Relaxed structures from a DFT study of 4H-SiC (P63mc) with As on 0.781% of the Si sites (3.8×10²⁰ cm⁻³); periodic array of neutral dopants, site beside 4 C (quasi-cubic), at the undoped r2SCAN lattice

They can include metastable forms, forms that only their symmetry keeps from distorting, and reference structures, such as a clean host or a free molecule. Many lattices were held, and may come from another functional.

A doped cell (1 As, 128 C and 127 Si atoms), relaxed in r2SCAN on the undoped crystal's lattice:
256
Lattice="12.3113 0 0 -6.1556 10.6619 0 0 0 20.1545" pbc="T T T"
As 0 0 0.006
Si -1.544 2.695 0.008
Si 1.544 2.695 0.008
Si 4.619 2.667 0.003
Si 7.692 2.667 0.003
Si -3.076 5.332 0.002
Si 0 5.337 0.002
Si 3.076 5.332 0.002
Si 6.156 5.328 0.003
Si -4.594 7.977 0.008
Si -1.534 7.994 0.002
Si 1.534 7.994 0.002
Si 4.594 7.977 0.008
Si -3.05 10.652 0.008
Si 0 10.66 0.002
Si 3.05 10.652 0.008
C 0 0 1.934
C 3.079 0 1.89
C 6.156 0.001 1.889
C 9.232 0 1.89
C -1.539 2.667 1.89
C 1.539 2.667 1.89
C 4.617 2.666 1.889
C 7.694 2.666 1.889
C -3.078 5.331 1.889
C 0 5.331 1.889
C 3.078 5.331 1.889
C 6.156 5.331 1.889
C -4.616 7.995 1.89
C -1.539 7.996 1.889
C 1.539 7.996 1.889
C 4.616 7.995 1.89
Si 0 1.804 2.537
Si 3.081 1.779 2.523
Si 6.156 1.778 2.522
Si 9.23 1.779 2.523
Si -1.539 4.448 2.524
Si 1.539 4.448 2.524
Si 4.617 4.442 2.522
Si 7.694 4.442 2.522
Si -3.073 7.105 2.524
Si 0 7.108 2.522
Si 3.073 7.105 2.524
Si 6.156 7.104 2.523
Si -4.593 9.76 2.537
Si -1.534 9.771 2.524
Si 1.534 9.771 2.524
Si 4.593 9.76 2.537
C 0 1.778 4.419
C 3.078 1.777 4.415
C 6.156 1.777 4.415
C 9.233 1.777 4.415
C -1.539 4.443 4.416
C 1.539 4.443 4.416
C 4.617 4.442 4.415
C 7.695 4.442 4.415
C -3.078 7.108 4.416
C 0 7.108 4.415
C 3.078 7.108 4.416
C 6.156 7.108 4.415
C -4.616 9.773 4.419
C -1.539 9.773 4.416
C 1.539 9.773 4.416
C 4.616 9.773 4.419
Si 0 0 5.044
Si 3.081 0.001 5.044
Si 6.156 0.001 5.041
Si 9.23 0.001 5.044
Si 1.542 2.668 5.044
Si 4.618 2.666 5.041
Si 7.694 2.666 5.041
Si 10.77 2.668 5.044
Si -3.078 5.331 5.041
Si 0 5.332 5.042
Si 3.078 5.331 5.041
Si 6.156 5.33 5.041
Si -1.538 7.996 5.042
Si 1.538 7.996 5.042
Si 4.616 7.993 5.044
Si 7.695 7.993 5.044
C 0 0 6.928
C 3.078 0 6.929
C 6.156 0 6.928
C 9.233 0 6.929
C -1.539 2.666 6.929
C 1.539 2.666 6.929
C 4.617 2.665 6.928
C 7.695 2.665 6.928
C -3.078 5.331 6.928
C 0 5.331 6.928
C 3.078 5.331 6.928
C 6.156 5.331 6.928
C -4.617 7.996 6.929
C -1.539 7.996 6.928
C 1.539 7.996 6.928
C 4.617 7.996 6.929
Si 1.539 0.889 7.56
Si 4.617 0.889 7.56
Si 7.694 0.889 7.56
Si 10.772 0.889 7.56
Si 0 3.555 7.56
Si 3.078 3.554 7.56
Si 6.156 3.554 7.559
Si 9.233 3.554 7.56
Si -1.539 6.219 7.56
Si 1.539 6.219 7.56
Si 4.617 6.219 7.56
Si 7.694 6.219 7.56
Si -3.077 8.885 7.56
Si 0 8.885 7.56
Si 3.077 8.885 7.56
Si 6.156 8.884 7.56
C 1.539 0.888 9.453
C 4.617 0.888 9.453
C 7.695 0.888 9.453
C 10.772 0.888 9.453
C 0 3.554 9.453
C 3.078 3.554 9.453
C 6.156 3.554 9.453
C 9.233 3.554 9.453
C -1.539 6.219 9.453
C 1.539 6.219 9.453
C 4.617 6.219 9.453
C 7.695 6.219 9.453
C -3.078 8.885 9.453
C 0 8.885 9.453
C 3.078 8.885 9.453
C 6.156 8.885 9.453
Si 0 0 10.076
Si 3.078 0 10.077
Si 6.156 0 10.077
Si 9.233 0 10.077
Si -1.539 2.666 10.077
Si 1.539 2.666 10.077
Si 4.617 2.666 10.077
Si 7.694 2.666 10.077
Si -3.078 5.331 10.077
Si 0 5.331 10.077
Si 3.078 5.331 10.077
Si 6.156 5.331 10.077
Si -4.617 7.996 10.077
Si -1.539 7.996 10.077
Si 1.539 7.996 10.077
Si 4.617 7.996 10.077
C 0 0 11.965
C 3.078 0 11.966
C 6.156 0 11.965
C 9.233 0 11.966
C -1.539 2.665 11.966
C 1.539 2.665 11.966
C 4.617 2.666 11.966
C 7.694 2.666 11.966
C -3.078 5.331 11.965
C 0 5.331 11.966
C 3.078 5.331 11.965
C 6.156 5.331 11.966
C -4.617 7.996 11.966
C -1.539 7.996 11.966
C 1.539 7.996 11.966
C 4.617 7.996 11.966
Si 0 1.777 12.594
Si 3.078 1.777 12.595
Si 6.156 1.777 12.596
Si 9.233 1.777 12.595
Si -1.539 4.443 12.595
Si 1.539 4.443 12.595
Si 4.617 4.442 12.596
Si 7.695 4.442 12.596
Si -3.077 7.108 12.595
Si 0 7.108 12.596
Si 3.077 7.108 12.595
Si 6.156 7.108 12.595
Si -4.617 9.773 12.594
Si -1.539 9.773 12.595
Si 1.539 9.773 12.595
Si 4.617 9.773 12.594
C 0 1.777 14.491
C 3.078 1.777 14.491
C 6.156 1.777 14.491
C 9.233 1.777 14.491
C -1.539 4.443 14.49
C 1.539 4.443 14.49
C 4.617 4.443 14.491
C 7.695 4.443 14.491
C -3.077 7.107 14.49
C 0 7.108 14.492
C 3.077 7.107 14.49
C 6.156 7.108 14.491
C -4.617 9.773 14.491
C -1.538 9.773 14.49
C 1.538 9.773 14.49
C 4.617 9.773 14.491
Si 0 0 15.108
Si 3.08 -0.001 15.109
Si 6.156 0 15.113
Si 9.231 -0.001 15.109
Si -1.539 2.668 15.109
Si 1.539 2.668 15.109
Si 4.617 2.666 15.113
Si 7.694 2.666 15.113
Si -3.078 5.331 15.113
Si 0 5.331 15.114
Si 3.078 5.331 15.113
Si 6.156 5.33 15.113
Si -4.615 7.995 15.109
Si -1.539 7.996 15.114
Si 1.539 7.996 15.114
Si 4.615 7.995 15.109
C 0 0 17.011
C 3.08 -0.001 17.001
C 6.156 -0.001 17.003
C 9.231 -0.001 17.001
C -1.54 2.668 17.001
C 1.539 2.668 17.001
C 4.617 2.666 17.004
C 7.694 2.666 17.004
C -3.077 5.331 17.003
C 0 5.331 17.004
C 3.077 5.331 17.003
C 6.156 5.331 17.004
C -4.615 7.995 17.001
C -1.539 7.996 17.004
C 1.539 7.996 17.004
C 4.615 7.995 17.001
Si 1.548 0.894 17.606
Si 4.619 0.89 17.631
Si 7.693 0.89 17.631
Si 10.763 0.894 17.606
Si 0 3.556 17.63
Si 3.08 3.555 17.631
Si 6.156 3.554 17.633
Si 9.231 3.555 17.631
Si -1.538 6.22 17.633
Si 1.538 6.22 17.633
Si 4.617 6.217 17.631
Si 7.694 6.217 17.631
Si -3.076 8.884 17.63
Si 0 8.884 17.633
Si 3.076 8.884 17.63
Si 6.156 8.874 17.606
C 1.573 0.908 19.517
C 4.619 0.891 19.528
C 7.692 0.891 19.528
C 10.738 0.908 19.517
C 0 3.555 19.529
C 3.081 3.555 19.528
C 6.156 3.554 19.529
C 9.23 3.555 19.528
C -1.539 6.219 19.529
C 1.539 6.219 19.529
C 4.618 6.216 19.528
C 7.694 6.216 19.528
C 6.156 8.845 19.517
C -3.077 8.885 19.529
C 0 8.886 19.529
C 3.077 8.885 19.529

A doped cell (1 As, 128 C and 127 Si atoms), relaxed in r2SCAN on the undoped crystal's lattice:
256
Lattice="12.3113 0 0 -6.1556 10.6619 0 0 0 20.1545" pbc="T T T"
Si 0 0 0.002
Si 3.078 0 0.002
Si 6.155 0 0.002
Si 9.233 0 0.002
Si -1.539 2.666 0.002
Si 1.539 2.666 0.002
Si 4.617 2.665 0.002
Si 7.695 2.666 0.002
Si -3.078 5.331 0.002
Si 0 5.331 0.002
Si 3.077 5.331 0.002
Si 6.156 5.331 0.002
Si -4.616 7.996 0.002
Si -1.539 7.996 0.002
Si 1.538 7.996 0.002
Si 4.617 7.996 0.002
C 0 0 1.889
C 3.078 0 1.889
C 6.156 0 1.889
C 9.233 0 1.889
C -1.539 2.665 1.889
C 1.539 2.665 1.889
C 4.617 2.665 1.889
C 7.694 2.665 1.889
C -3.078 5.331 1.89
C 0 5.331 1.89
C 3.078 5.331 1.889
C 6.156 5.331 1.889
C -4.617 7.996 1.889
C -1.539 7.996 1.89
C 1.539 7.996 1.889
C 4.617 7.996 1.889
Si 0 1.777 2.519
Si 3.078 1.777 2.52
Si 6.155 1.777 2.52
Si 9.233 1.777 2.519
Si -1.539 4.442 2.52
Si 1.539 4.442 2.52
Si 4.617 4.442 2.52
Si 7.695 4.442 2.52
Si -3.078 7.108 2.52
Si 0 7.108 2.52
Si 3.078 7.108 2.519
Si 6.156 7.108 2.519
Si -4.616 9.773 2.519
Si -1.539 9.773 2.52
Si 1.539 9.773 2.519
Si 4.617 9.773 2.519
C 0 1.777 4.414
C 3.078 1.777 4.414
C 6.156 1.777 4.414
C 9.234 1.777 4.414
C -1.539 4.443 4.415
C 1.539 4.443 4.415
C 4.617 4.442 4.414
C 7.695 4.443 4.415
C -3.078 7.108 4.415
C 0 7.108 4.415
C 3.078 7.108 4.414
C 6.156 7.108 4.414
C -4.617 9.773 4.414
C -1.539 9.773 4.415
C 1.539 9.773 4.414
C 4.617 9.773 4.414
Si 0 0 5.035
Si 3.078 0 5.037
Si 6.155 0 5.037
Si 9.233 0 5.035
Si -1.539 2.666 5.036
Si 1.539 2.666 5.037
Si 4.617 2.665 5.037
Si 7.694 2.666 5.037
Si -3.078 5.331 5.038
Si 0 5.331 5.038
Si 3.078 5.331 5.037
Si 6.156 5.331 5.037
Si -4.616 7.996 5.036
Si -1.539 7.996 5.038
Si 1.539 7.996 5.036
Si 4.617 7.996 5.035
C 0 0 6.926
C 3.078 -0.001 6.926
C 6.155 -0.001 6.926
C 9.233 0 6.926
C -1.539 2.666 6.926
C 1.539 2.666 6.926
C 4.617 2.665 6.927
C 7.695 2.666 6.926
C -3.078 5.331 6.927
C 0 5.331 6.927
C 3.077 5.331 6.926
C 6.156 5.331 6.926
C -4.616 7.996 6.926
C -1.539 7.996 6.927
C 1.538 7.996 6.926
C 4.617 7.996 6.926
Si 10.772 0.89 7.549
Si 3.076 8.884 7.549
Si 6.157 8.884 7.549
Si 1.541 0.89 7.552
Si 4.617 0.889 7.556
Si 7.692 0.89 7.552
Si 0 3.555 7.556
Si 3.078 3.554 7.556
Si 6.155 3.554 7.556
Si 9.233 3.555 7.556
Si -1.539 6.219 7.558
Si 1.538 6.219 7.556
Si 4.617 6.217 7.552
Si 7.695 6.219 7.556
Si -3.077 8.885 7.556
Si -0.001 8.885 7.556
C 1.543 0.891 9.45
C 4.617 0.889 9.452
C 7.691 0.891 9.45
C 10.772 0.889 9.45
C 0 3.554 9.452
C 3.078 3.554 9.452
C 6.155 3.554 9.452
C 9.233 3.554 9.452
C -1.539 6.219 9.453
C 1.539 6.219 9.452
C 4.617 6.215 9.45
C 7.695 6.219 9.452
C -3.078 8.885 9.452
C 0 8.885 9.452
C 3.077 8.885 9.45
C 6.156 8.885 9.45
Si 0.006 0.003 10.044
Si 9.228 0.003 10.044
Si 4.617 7.99 10.044
Si 3.081 -0.001 10.074
Si 6.153 -0.001 10.074
Si -1.539 2.67 10.074
Si 1.54 2.669 10.074
Si 4.617 2.665 10.076
Si 7.694 2.669 10.074
Si -3.077 5.331 10.076
Si -0.001 5.331 10.076
Si 3.075 5.329 10.074
Si 6.158 5.329 10.074
Si -4.613 7.994 10.074
Si -1.539 7.996 10.076
Si 1.535 7.994 10.074
C 0.037 0.021 11.949
C 9.197 0.021 11.949
C 4.617 7.954 11.949
C 3.08 0.003 11.964
C 6.153 0.003 11.964
C -1.539 2.666 11.966
C 1.542 2.666 11.964
C 4.617 2.665 11.965
C 7.691 2.666 11.964
C -3.078 5.331 11.966
C 0 5.331 11.966
C 3.079 5.327 11.964
C 6.155 5.327 11.964
C -4.616 7.996 11.966
C -1.539 7.997 11.966
C 1.538 7.996 11.966
Si 0.006 1.806 12.603
Si 3.08 1.778 12.598
Si 6.153 1.778 12.598
Si 9.228 1.806 12.603
Si -1.539 4.448 12.598
Si 1.538 4.443 12.597
Si 4.617 4.44 12.598
Si 7.696 4.443 12.597
Si -3.073 7.105 12.598
Si -0.005 7.105 12.598
Si 3.056 7.089 12.603
Si 6.177 7.089 12.603
Si -4.589 9.764 12.603
Si -1.539 9.772 12.597
Si 1.511 9.764 12.603
As 4.617 9.773 12.592
C 0 1.779 14.492
C 3.078 1.777 14.492
C 6.156 1.777 14.492
C 9.234 1.779 14.492
C -1.539 4.443 14.492
C 1.538 4.443 14.491
C 4.617 4.442 14.492
C 7.695 4.443 14.491
C -3.078 7.108 14.492
C 0 7.108 14.492
C 3.076 7.107 14.492
C 6.157 7.107 14.492
C -4.615 9.772 14.492
C -1.539 9.773 14.491
C 1.537 9.772 14.492
C 4.617 9.773 14.532
Si 0.024 0.014 15.132
Si 3.083 0.002 15.12
Si 6.151 0.002 15.12
Si 9.21 0.014 15.132
Si -1.539 2.67 15.122
Si 1.543 2.669 15.12
Si 4.617 2.665 15.119
Si 7.69 2.669 15.12
Si -3.077 5.331 15.119
Si -0.001 5.331 15.119
Si 3.077 5.326 15.12
Si 6.156 5.326 15.12
Si -4.613 7.994 15.122
Si -1.539 7.996 15.119
Si 1.535 7.994 15.122
Si 4.617 7.969 15.132
C 0 0 17.008
C 3.078 0 17.006
C 6.156 0 17.006
C 9.234 0 17.008
C -1.539 2.666 17.006
C 1.539 2.666 17.006
C 4.617 2.665 17.006
C 7.695 2.666 17.006
C -3.078 5.331 17.005
C 0 5.331 17.005
C 3.078 5.331 17.006
C 6.156 5.331 17.006
C -4.616 7.996 17.006
C -1.539 7.996 17.005
C 1.538 7.996 17.006
C 4.617 7.997 17.008
Si 1.542 0.89 17.64
Si 4.617 0.889 17.638
Si 7.691 0.89 17.64
Si 10.772 0.892 17.64
Si 0.001 3.555 17.639
Si 3.078 3.554 17.638
Si 6.155 3.554 17.638
Si 9.233 3.555 17.639
Si -1.539 6.219 17.638
Si 1.538 6.218 17.639
Si 4.617 6.215 17.64
Si 7.695 6.218 17.639
Si -3.076 8.885 17.639
Si -0.002 8.885 17.639
Si 3.075 8.883 17.64
Si 6.158 8.883 17.64
C 1.539 0.888 19.531
C 4.617 0.888 19.531
C 7.695 0.888 19.531
C 10.772 0.888 19.531
C 0 3.554 19.531
C 3.078 3.554 19.531
C 6.156 3.554 19.531
C 9.233 3.554 19.531
C -1.539 6.219 19.531
C 1.539 6.219 19.531
C 4.617 6.219 19.531
C 7.695 6.219 19.531
C -3.078 8.885 19.531
C 0 8.885 19.531
C 3.078 8.885 19.531
C 6.156 8.885 19.531
